Relaxed structures from a DFT study of the aqueous equilibrium [CuO(H2O)4]⁺ ⇌ [Cu(OH)3(H2O)] + H2O + H⁺

They can include metastable forms and fragments. Learned potentials proposed many of the starting structures.

A dissolved species (1 Cu, 8 H and 5 O atoms, charge +1, singlet), relaxed in B3LYP-D4 in a continuum of water:
14
pbc="F F F"
Cu 0.468 -0.349 0.175
O -0.896 -0.985 1.423
O -1.218 0.95 -0.892
O 0.763 1.178 1.36
O 1.874 0.165 -0.81
O 0.336 -1.906 -0.703
H -1.52 -0.297 1.719
H -1.438 -1.68 1.007
H -0.851 1.438 -1.646
H -1.914 0.394 -1.278
H 1.481 1.737 1.009
H -0.016 1.759 1.437
H 2.336 -0.613 -1.169
H 0.596 -1.79 -1.633

A dissolved species (1 Cu, 6 H and 4 O atoms, charge +1, singlet), relaxed in B3LYP-D4 in a continuum of water:
11
pbc="F F F"
Cu 0.149 -0.079 0.186
O -1.715 -0.5 -0.098
O -0.187 1.714 -0.457
O 1.844 0.384 0.482
O 0.38 -1.718 0.843
H -0.704 1.785 -1.281
H 2.249 -0.172 1.171
H -2.117 -0.151 -0.916
H 1.312 -1.995 0.788
H -1.856 -1.465 -0.109
H 0.647 2.197 -0.608

A dissolved species (1 Cu, 8 H and 5 O atoms, charge +1, singlet), relaxed in B3LYP-D4 in a continuum of water:
14
pbc="F F F"
Cu 0.109 -0.371 0.207
O 0.265 1.099 -1.671
O -1.66 0.364 0.609
O 1.741 -1.079 -0.033
O -0.673 -1.754 -0.62
O 0.903 1.061 1.274
H -0.308 1.877 -1.588
H -0.046 0.654 -2.475
H -2.356 -0.243 0.297
H -1.828 0.5 1.56
H 1.697 -2.049 0.04
H -0.049 -2.158 -1.249
H 1.795 0.797 1.567
H 0.412 1.301 2.081

A dissolved species (1 Cu, 8 H and 5 O atoms, charge +1, singlet), relaxed in B3LYP-D4 in a continuum of water:
14
pbc="F F F"
Cu 0.507 0.073 -0.423
O 1.746 -1.143 0.027
O 0.237 -0.716 -2.008
O -1.501 -0.711 0.602
O 0.963 1.077 1.185
O -0.694 1.531 -0.982
H 0.944 -1.357 -2.198
H -1.767 -1.578 0.258
H 1.462 -2.031 -0.254
H -0.466 2.403 -0.612
H 1.401 0.493 1.831
H -1.447 -0.831 1.563
H 0.197 1.469 1.643
H -1.581 1.321 -0.634

A dissolved species (1 Cu, 8 H and 5 O atoms, charge +1, triplet), relaxed in B3LYP-D4 in a continuum of water:
14
pbc="F F F"
Cu -0.19 0.022 -0.515
O 1.187 1.272 -1.417
O -1.587 0.897 -1.361
O -0.238 1.113 1.475
O 1.394 -1.09 0.101
O -1.409 -1.579 -0.035
H 0.774 1.976 -1.945
H 1.788 0.812 -2.028
H -1.054 1.628 1.579
H -0.214 0.526 2.248
H 1.186 -1.797 0.735
H 2.111 -0.575 0.508
H -2.341 -1.417 -0.26
H -1.407 -1.789 0.915

A dissolved species (1 Cu, 10 H and 6 O atoms, charge +1, triplet), relaxed in B3LYP-D4 in a continuum of water:
17
pbc="F F F"
Cu -0.105 -0.165 0.204
O -1.441 -1.481 0.848
O 1.474 1.108 0.028
O -0.172 -0.267 2.169
O 1.449 -1.943 -0.081
O -1.67 1.63 0.182
O -0.447 -0.258 -1.801
H -2.25 -0.987 1.078
H 1.431 1.672 -0.763
H 1.55 1.722 0.779
H 0.366 -1.032 2.443
H 2.231 -1.703 -0.603
H 1.082 -2.719 -0.533
H -1.474 2.317 -0.474
H -1.669 2.099 1.032
H 0.317 -0.59 -2.303
H -0.672 0.597 -2.205

A dissolved species (1 Cu, 6 H and 4 O atoms, charge +1, triplet), relaxed in B3LYP-D4 in a continuum of water:
11
pbc="F F F"
Cu 0.289 -0.089 -0.015
O 1.017 -1.284 -1.354
O -0.069 1.34 1.303
O 1.662 0.808 -1.047
O -0.934 -1.354 0.887
H -1.24 -2.095 0.334
H -0.968 1.378 1.674
H 0.561 -1.144 -2.207
H 1.275 1.17 -1.868
H 0.138 2.241 0.997
H -1.73 -0.971 1.295

A dissolved species (1 Cu, 8 H and 5 O atoms, charge +1, triplet), relaxed in B3LYP-D4 in a continuum of water:
14
pbc="F F F"
Cu 0.529 0.191 0.272
O 0.206 -1.02 1.914
O 2.267 -0.435 0.108
O -1.255 1.078 0.689
O -0.457 -1.04 -1.363
O 0.978 1.852 -0.87
H -0.624 -1.525 1.858
H 0.903 -1.686 2.042
H -1.944 0.484 1.03
H -1.663 1.547 -0.059
H 0.116 -1.77 -1.648
H -1.284 -1.468 -1.088
H 1.863 1.813 -1.271
H 0.365 1.981 -1.614

A dissolved species (1 Cu, 8 H and 5 O atoms, charge +1, triplet), relaxed in B3LYP-D4 in a continuum of water:
14
pbc="F F F"
Cu 0.491 -0.075 0.107
O -1.499 -0.416 -0.926
O 0.738 1.768 -0.66
O 1.564 -1.091 -1.185
O 0.939 -1.857 0.78
O -0.253 0.683 1.822
H -2.178 0.242 -0.709
H -1.904 -1.27 -0.706
H 0.831 1.777 -1.628
H 0.023 2.397 -0.46
H 2.505 -1.013 -0.94
H 0.321 -2.499 0.381
H -0.955 1.347 1.711
H -0.625 0.007 2.413

A dissolved species (1 Cu, 6 H and 4 O atoms, charge +1, triplet), relaxed in B3LYP-D4 in a continuum of water:
11
pbc="F F F"
Cu 0.122 -0.058 -0.275
O 0.913 -1.019 1.264
O -0.274 -1.573 -1.414
O 0.561 1.705 0.509
O -0.573 0.544 -1.979
H -1.55 0.535 -1.961
H 0.566 1.763 1.48
H -1.218 -1.814 -1.33
H 0.617 -1.939 1.379
H 0.819 -0.591 2.132
H 0.015 2.446 0.193

A dissolved species (1 Cu, 8 H and 5 O atoms, charge +1, triplet), relaxed in B3LYP-D4 in a continuum of water:
14
pbc="F F F"
Cu -0.117 -0.406 0.429
O -1.032 -1.357 -1.093
O 0.121 1.606 -0.595
O 0.362 0.079 2.265
O -1.717 -0.06 1.504
O 1.673 -1.144 -0.123
H 0.367 1.051 2.349
H 2.427 -0.705 0.306
H -0.481 1.73 -1.347
H -1.89 0.9 1.522
H -1.961 -1.094 -1.212
H 1.008 1.75 -0.963
H 1.854 -1.103 -1.077
H -0.614 -1.247 -1.964

A dissolved species with 12 outer waters (1 Cu, 32 H and 17 O atoms, charge +1, triplet), relaxed in B3LYP-D4 in a continuum of water:
50
pbc="F F F"
Cu -1.347 -0.237 -0.233
O -0.028 -0.044 -1.752
O -2.69 -0.243 -1.554
O -1.747 1.834 0.739
O 0.096 -0.438 1.17
O -2.68 -1.12 1.085
H -0.073 0.852 -2.177
H 0.934 -0.214 -1.556
H -2.56 2.33 0.461
H -1.843 1.65 1.692
H 0.429 -1.38 1.251
H 0.885 0.152 1.051
H -2.509 -0.731 1.97
H -2.418 -2.082 1.152
O 0.845 -2.967 1.344
H 1.512 -3.108 0.623
H 1.296 -3.186 2.194
O 2.093 -3.521 3.739
H 1.718 -3.001 4.467
H 1.978 -4.444 4.017
O 2.601 -3.124 -0.724
H 3.495 -3.404 -0.474
H 2.678 -2.157 -0.927
O -1.786 -3.637 1.079
H -0.812 -3.498 1.192
H -2.051 -4.218 1.808
O -3.877 3.2 -0.255
H -3.647 2.956 -1.184
H -3.746 4.159 -0.201
O 4.02 0.488 -3.401
H 4.98 0.373 -3.317
H 3.901 1.441 -3.54
O 0.473 3.168 -0.182
H -0.332 2.765 0.222
H 0.332 3.028 -1.143
O 2.139 1.29 0.763
H 2.663 1.627 1.504
H 1.608 2.059 0.41
O -2.989 2.168 -2.618
H -3.548 2.113 -3.407
H -2.934 1.235 -2.245
O -1.612 0.367 3.186
H -0.788 0.065 2.745
H -1.468 0.272 4.139
O 2.572 -0.46 -1.268
H 2.638 0.181 -0.523
H 3.123 -0.099 -2.004
O -0.291 2.444 -2.787
H -1.28 2.455 -2.853
H 0.046 2.637 -3.674

A dissolved species with 12 outer waters (1 Cu, 32 H and 17 O atoms, charge +1, triplet), relaxed in B3LYP-D4 in a continuum of water:
50
pbc="F F F"
Cu -0.471 0.414 -0.086
O 1.375 1.032 -0.693
O -0.783 -0.456 -1.72
O -0.317 1.764 1.436
O 0.517 -1.167 1.345
O -2.399 0.006 0.446
H 1.278 1.905 -1.164
H 1.83 0.425 -1.341
H -1.051 1.683 2.101
H 0.549 1.636 1.893
H 0.871 -2.007 0.962
H 1.257 -0.711 1.784
H -2.673 0.618 1.169
H -2.376 -0.88 0.901
O 1.049 -3.577 0.201
H 1.014 -3.301 -0.759
H 1.87 -4.081 0.31
O 2.61 -0.534 -2.497
H 2.365 -0.146 -3.381
H 3.579 -0.543 -2.463
O -1.431 -4.587 0.902
H -1.339 -5.333 1.513
H -0.507 -4.338 0.656
O -0.557 1.56 -3.594
H -0.76 0.846 -2.943
H -0.138 2.264 -3.054
O 0.784 -2.616 -2.276
H 1.564 -2.03 -2.403
H 0.069 -1.964 -2.073
O 0.82 3.351 -1.919
H 0.327 3.814 -1.191
H 1.514 3.958 -2.214
O -2.968 -0.834 4.197
H -2.615 -1.43 3.491
H -2.377 -0.96 4.955
O -2.594 1.439 2.783
H -3.153 2.169 3.088
H -2.746 0.677 3.405
O -1.945 -2.131 2.023
H -1.89 -3.059 1.687
H -1.014 -1.811 1.988
O 2.246 1.049 1.972
H 2.311 1.139 0.998
H 2.995 1.537 2.345
O 1.641 0.48 -4.795
H 2.145 1.198 -5.207
H 0.828 0.912 -4.421
O -0.605 4.247 0.192
H -0.493 3.423 0.72
H -0.207 4.949 0.73

A dissolved species with 12 outer waters (1 Cu, 32 H and 17 O atoms, charge +1, triplet), relaxed in B3LYP-D4 in a continuum of water:
50
pbc="F F F"
Cu -0.355 0.152 -0.972
O 1.021 1.249 -1.972
O -1.645 1.367 -1.668
O 0.055 1.212 1.096
O 1.023 -1.267 -0.612
O -1.886 -0.998 -0.339
H 0.972 1.05 -2.948
H 1.96 1.078 -1.691
H -0.68 1.865 1.128
H -0.133 0.542 1.793
H 0.751 -2.214 -0.587
H 1.535 -1.14 0.231
H -2.562 -0.456 0.156
H -1.637 -1.727 0.287
O -2.007 0.566 -4.242
H -2.346 -0.342 -4.231
H -1.947 0.833 -3.286
O -3.659 0.483 1.051
H -3.633 0.218 1.984
H -3.217 1.367 1.019
O 3.06 -3.706 1.266
H 2.947 -2.746 1.463
H 3.863 -3.76 0.726
O -1.229 -2.942 1.424
H -0.55 -3.465 0.927
H -1.919 -3.564 1.698
O 3.552 0.963 -1.108
H 3.819 0.033 -1.05
H 3.369 1.235 -0.176
O 0.732 -3.951 -0.105
H 0.679 -4.713 -0.701
H 1.616 -3.997 0.346
O 0.697 0.727 -4.593
H -0.285 0.598 -4.571
H 1.062 -0.135 -4.846
O -2.977 5.378 0.552
H -2.363 5.971 1.014
H -3.831 5.527 0.988
O -2.18 2.725 0.619
H -2.032 2.428 -0.314
H -2.46 3.669 0.592
O 2.715 1.634 1.398
H 2.983 2.365 1.975
H 1.727 1.667 1.328
O 2.34 -1.089 1.752
H 2.69 -0.172 1.755
H 1.523 -1.049 2.302
O -0.161 -0.895 2.868
H -0.392 -0.896 3.809
H -0.609 -1.678 2.466
